Relaxed surfaces of W18Ti4Bi4Na (P4/mmm)

Miller indices refer to the conventional cell with roughly a = 4.5 Å, c = 25.4 Å. A slab's termination, or an adsorbate's site, needn't be the most stable one. Unless it was free, the lattice is the bulk crystal's, which may come from another functional.

A (110) slab (16 Bi, 4 Na, 16 Ti and 72 W atoms), relaxed in r2SCAN with the first 41 atoms held:
108
Lattice="6.3829 0 0 0 25.0771 0 0 0 27.5858" pbc="T T F"
W 1.596 0 12.197
W 4.787 0 12.197
W 1.596 3.135 12.197
W 4.787 3.135 12.197
W 1.596 6.276 12.197
W 4.787 6.276 12.197
Bi 1.596 9.891 12.197
Bi 4.787 9.891 12.197
Bi 1.596 15.186 12.197
Bi 4.787 15.186 12.197
W 1.596 18.801 12.197
W 4.787 18.801 12.197
W 1.596 21.942 12.197
W 4.787 21.942 12.197
W 0 1.582 13.793
W 3.191 1.583 13.793
W 0 4.742 13.793
W 3.191 4.742 13.793
Ti 0 7.833 13.793
Ti 3.191 7.833 13.793
Na 3.191 12.539 13.793
Ti 0 17.244 13.793
Ti 3.191 17.244 13.793
W 0 20.335 13.793
W 3.191 20.335 13.793
W 0 23.495 13.793
W 3.191 23.495 13.793
W 1.596 0 15.389
W 4.787 0 15.389
W 1.596 3.135 15.389
W 4.787 3.135 15.389
W 1.596 6.276 15.389
W 4.787 6.276 15.389
Bi 1.596 9.891 15.389
Bi 4.787 9.891 15.389
Bi 1.596 15.186 15.389
Bi 4.787 15.186 15.389
W 1.596 18.801 15.389
W 4.787 18.801 15.389
W 1.596 21.942 15.389
W 4.787 21.942 15.389
Ti 3.191 7.07 7.034
Ti 3.191 18.007 7.034
Ti 0 6.982 7.065
Ti 0 18.095 7.065
W 0 4.46 7.466
W 3.191 4.648 7.545
W 3.191 20.429 7.545
W 0 20.617 7.466
W 3.191 1.345 7.565
W 0 1.802 7.566
W 0 23.275 7.566
W 3.191 23.732 7.565
Bi 1.587 9.191 8.263
Bi 4.796 9.191 8.263
Bi 1.587 15.886 8.263
Bi 4.796 15.886 8.263
W 1.567 0 9.026
W 4.816 0 9.026
W 1.604 6.192 9.004
W 4.779 6.192 9.004
W 1.604 18.886 9.004
W 4.779 18.886 9.004
W 1.619 3.107 9.066
W 4.764 3.107 9.066
W 1.619 21.97 9.066
W 4.764 21.97 9.066
Na 0 12.539 10.327
Ti 0 7.875 10.502
Ti 3.191 7.878 10.514
Ti 0 17.202 10.502
Ti 3.191 17.199 10.514
W 0 1.587 10.64
W 3.191 1.553 10.635
W 0 4.72 10.625
W 0 20.357 10.625
W 0 23.49 10.64
W 3.191 23.524 10.635
W 3.191 4.731 10.657
W 3.191 20.346 10.657
Na 0 12.539 14.114
W 3.191 4.631 16.884
W 0 4.709 16.938
W 0 20.368 16.938
W 3.191 20.446 16.884
W 0 1.533 16.97
W 3.191 1.586 16.975
W 0 23.544 16.97
W 3.191 23.492 16.975
Ti 0 7.763 17.104
Ti 3.191 7.83 17.11
Ti 3.191 17.247 17.11
Ti 0 17.314 17.104
Na 3.191 12.539 17.391
W 1.831 0 18.465
W 4.552 0 18.465
W 1.337 3.119 18.473
W 5.046 3.119 18.473
W 1.884 6.016 18.519
W 4.499 6.016 18.519
W 1.884 19.061 18.519
W 4.499 19.061 18.519
W 1.337 21.958 18.473
W 5.046 21.958 18.473
Bi 1.572 8.704 19.495
Bi 4.811 8.704 19.495
Bi 1.572 16.373 19.495
Bi 4.811 16.373 19.495

A (110) slab (16 Bi, 4 Na, 16 Ti and 72 W atoms), relaxed in r2SCAN with the first 54 atoms held:
108
Lattice="6.3829 0 0 0 25.0771 0 0 0 25.99" pbc="T T F"
W 0 1.583 10.601
W 3.191 1.582 10.601
W 0 4.742 10.601
W 3.191 4.742 10.601
Ti 0 7.833 10.601
Ti 3.191 7.833 10.601
Na 0 12.539 10.601
Ti 0 17.244 10.601
Ti 3.191 17.244 10.601
W 0 20.335 10.601
W 3.191 20.335 10.601
W 0 23.495 10.601
W 3.191 23.495 10.601
W 1.596 0 12.197
W 4.787 0 12.197
W 1.596 3.135 12.197
W 4.787 3.135 12.197
W 1.596 6.276 12.197
W 4.787 6.276 12.197
Bi 1.596 9.891 12.197
Bi 4.787 9.891 12.197
Bi 1.596 15.186 12.197
Bi 4.787 15.186 12.197
W 1.596 18.801 12.197
W 4.787 18.801 12.197
W 1.596 21.942 12.197
W 4.787 21.942 12.197
W 0 1.582 13.793
W 3.191 1.583 13.793
W 0 4.742 13.793
W 3.191 4.742 13.793
Ti 0 7.833 13.793
Ti 3.191 7.833 13.793
Na 3.191 12.539 13.793
Ti 0 17.244 13.793
Ti 3.191 17.244 13.793
W 0 20.335 13.793
W 3.191 20.335 13.793
W 0 23.495 13.793
W 3.191 23.495 13.793
W 1.596 0 15.389
W 4.787 0 15.389
W 1.596 3.135 15.389
W 4.787 3.135 15.389
W 1.596 6.276 15.389
W 4.787 6.276 15.389
Bi 1.596 9.891 15.389
Bi 4.787 9.891 15.389
Bi 1.596 15.186 15.389
Bi 4.787 15.186 15.389
W 1.596 18.801 15.389
W 4.787 18.801 15.389
W 1.596 21.942 15.389
W 4.787 21.942 15.389
Ti 3.191 7.103 7.115
Ti 0 7.202 7.097
Ti 0 17.875 7.097
Ti 3.191 17.974 7.115
W 0 1.345 7.545
W 3.191 1.822 7.541
W 3.191 4.503 7.468
W 0 4.729 7.536
W 0 20.348 7.536
W 3.191 20.574 7.468
W 3.191 23.255 7.541
W 0 23.732 7.545
Na 3.191 12.539 8.285
Bi 1.605 9.304 8.378
Bi 4.778 9.304 8.378
Bi 1.605 15.773 8.378
Bi 4.778 15.773 8.378
W 1.621 0 9.007
W 4.762 0 9.007
W 1.574 3.126 9.034
W 4.809 3.126 9.034
W 1.589 6.227 9.005
W 4.794 6.227 9.005
W 1.589 18.85 9.005
W 4.794 18.85 9.005
W 1.574 21.951 9.034
W 4.809 21.951 9.034
Na 0 12.539 16.804
W 0 4.63 16.882
W 3.191 4.706 16.938
W 0 20.447 16.882
W 3.191 20.371 16.938
W 3.191 1.532 16.968
W 0 1.585 16.974
W 0 23.492 16.974
W 3.191 23.545 16.968
Ti 0 7.82 17.119
Ti 3.191 7.758 17.116
Ti 0 17.257 17.119
Ti 3.191 17.319 17.116
W 1.36 0 18.465
W 5.023 0 18.465
W 1.854 3.113 18.473
W 4.529 3.113 18.473
W 1.31 6.005 18.521
W 5.073 6.005 18.521
W 1.31 19.072 18.521
W 5.073 19.072 18.521
W 1.854 21.964 18.473
W 4.529 21.964 18.473
Bi 1.619 8.697 19.494
Bi 4.764 8.697 19.494
Bi 1.619 16.38 19.494
Bi 4.764 16.38 19.494
